Relaxed structures: Au(001) on ZrO2-ended BaZrO3(001) (cubic perovskite structure)

The metal film is strained to fit the substrate, and the learned potential PET-MAD placed it. DFT then relaxed the substrate's upper half and the film's two nearest planes, with the rest of the film rigid.

The interface (40 Au, 10 Ba, 30 O and 10 Zr atoms), relaxed in r2SCAN+rVV10:
90
Lattice="4.1933 8.3866 0 -8.3866 4.1933 0 0 0 25.9726" pbc="T T F"
O -2.095 2.1 5.5
O -6.288 6.293 5.5
O -2.095 6.293 5.5
O 2.098 6.293 5.5
O -2.095 10.487 5.5
Ba -4.195 4.19 5.616
Ba -0.001 4.19 5.616
Ba -4.195 8.383 5.616
Ba -0.001 8.383 5.616
Ba 4.192 8.383 5.616
O -4.193 2.097 7.541
Zr -2.097 2.097 7.541
O 0 2.097 7.541
O -6.29 4.193 7.541
O -2.097 4.193 7.541
O 2.097 4.193 7.541
Zr -6.29 6.29 7.541
O -4.193 6.29 7.541
Zr -2.097 6.29 7.541
O 0 6.29 7.541
Zr 2.097 6.29 7.541
O -2.097 8.387 7.541
O 2.097 8.387 7.541
O -4.193 10.483 7.541
Zr -2.097 10.483 7.541
O -2.13 2.013 9.702
Ba -4.203 4.2 9.748
Ba -0.005 4.196 9.734
O -6.195 6.235 9.709
O -2.188 6.309 9.701
O 2.14 6.389 9.707
Ba 0.01 8.399 9.748
O -2.107 10.512 9.715
Ba -4.181 8.382 9.753
Ba -4.196 12.569 9.754
O -0.005 2.11 11.559
O -2.092 4.201 11.578
O 2.082 4.19 11.551
O 0.006 6.286 11.566
O -2.051 8.388 11.646
O -4.194 2.139 11.677
Zr -2.095 2.14 11.704
O -6.348 4.193 11.745
Zr 2.095 6.248 11.709
Zr -6.335 6.299 11.709
Zr -2.055 6.295 11.704
O -4.191 10.422 11.714
Zr -2.089 10.476 11.722
O -4.194 6.305 11.873
O 2.105 8.391 11.869
Au -7.395 3.977 14.236
Au -4.162 6.422 14.195
Au 2.129 8.499 14.201
Au -4.521 3.388 14.273
Au -0.9 8.909 14.285
Au -3.786 9.472 14.252
Au 1.247 2.689 14.475
Au -1.621 3.128 14.451
Au 1.691 5.544 14.511
Au -1.167 6.002 14.484
Au -0.418 1.315 16.271
Au -3.322 1.788 16.259
Au -2.977 4.788 16.288
Au -5.809 5.153 16.263
Au 3.428 6.884 16.264
Au 0.489 7.349 16.312
Au -2.52 7.711 16.255
Au -5.332 8.069 16.295
Au -2.064 10.63 16.262
Au 0.026 4.326 16.429
Au 1.295 2.657 18.274
Au -1.64 3.076 18.274
Au -4.576 3.496 18.274
Au -7.511 3.915 18.274
Au 1.714 5.592 18.274
Au -1.221 6.012 18.274
Au -4.156 6.431 18.274
Au 2.133 8.528 18.274
Au -0.802 8.947 18.274
Au -3.737 9.366 18.274
Au -0.382 1.399 20.324
Au -3.318 1.818 20.324
Au 0.037 4.334 20.324
Au -2.898 4.754 20.324
Au -5.834 5.173 20.324
Au 3.391 6.85 20.324
Au 0.456 7.27 20.324
Au -2.479 7.689 20.324
Au -5.414 8.108 20.324
Au -2.06 10.624 20.324

The substrate's slab alone (10 Ba, 30 O and 10 Zr atoms), relaxed in r2SCAN+rVV10:
50
Lattice="4.1933 8.3866 0 -8.3866 4.1933 0 0 0 25.9726" pbc="T T F"
O -2.095 2.1 5.5
O -6.288 6.293 5.5
O -2.095 6.293 5.5
O 2.098 6.293 5.5
O -2.095 10.487 5.5
Ba -4.195 4.19 5.616
Ba -0.001 4.19 5.616
Ba -4.195 8.383 5.616
Ba -0.001 8.383 5.616
Ba 4.192 8.383 5.616
O -4.193 2.097 7.541
Zr -2.097 2.097 7.541
O 0 2.097 7.541
O -6.29 4.193 7.541
O -2.097 4.193 7.541
O 2.097 4.193 7.541
Zr -6.29 6.29 7.541
O -4.193 6.29 7.541
Zr -2.097 6.29 7.541
O 0 6.29 7.541
Zr 2.097 6.29 7.541
O -2.097 8.387 7.541
O 2.097 8.387 7.541
O -4.193 10.483 7.541
Zr -2.097 10.483 7.541
O -2.098 2.096 9.697
O -6.291 6.289 9.697
O -2.098 6.289 9.697
O 2.096 6.289 9.697
O -2.098 10.482 9.697
Ba 0 -0.001 9.779
Ba -4.194 4.193 9.779
Ba 0 4.193 9.779
Ba -4.194 8.386 9.779
Ba 0 8.386 9.779
Zr -2.098 2.095 11.671
O -0.001 2.095 11.703
O -6.292 4.192 11.702
O -2.098 4.192 11.702
O 2.095 4.192 11.702
Zr -6.291 6.288 11.671
O -4.194 6.288 11.703
Zr -2.098 6.288 11.671
O -0.001 6.288 11.703
Zr 2.096 6.288 11.671
O -2.098 8.385 11.702
O 2.095 8.385 11.702
O -4.194 10.482 11.703
Zr -2.098 10.482 11.671
O -0.001 10.482 11.703

The strained film alone (40 Au atoms), relaxed in r2SCAN+rVV10:
40
Lattice="4.1933 8.3866 0 -8.3866 4.1933 0 0 0 25.9726" pbc="T T F"
Au 1.295 2.655 14.104
Au -1.64 3.074 14.104
Au -4.576 3.493 14.104
Au -7.511 3.912 14.104
Au 1.714 5.59 14.104
Au -1.221 6.009 14.104
Au -4.156 6.429 14.104
Au 2.133 8.525 14.104
Au -0.802 8.944 14.104
Au -3.737 9.364 14.104
Au -0.38 1.398 16.047
Au -3.316 1.817 16.047
Au 0.039 4.333 16.047
Au -2.896 4.753 16.047
Au -5.832 5.172 16.047
Au 3.394 6.849 16.047
Au 0.458 7.269 16.047
Au -2.477 7.688 16.047
Au -5.412 8.107 16.047
Au -2.057 10.623 16.047
Au 1.301 2.66 18.024
Au -1.634 3.08 18.024
Au -4.569 3.499 18.024
Au -7.504 3.918 18.024
Au 1.721 5.596 18.024
Au -1.214 6.015 18.024
Au -4.15 6.434 18.024
Au 2.14 8.531 18.024
Au -0.795 8.95 18.024
Au -3.73 9.37 18.024
Au -0.376 1.402 20.074
Au -3.311 1.822 20.074
Au 0.044 4.338 20.074
Au -2.892 4.757 20.074
Au -5.827 5.176 20.074
Au 3.398 6.854 20.074
Au 0.463 7.273 20.074
Au -2.472 7.692 20.074
Au -5.408 8.112 20.074
Au -2.053 10.628 20.074
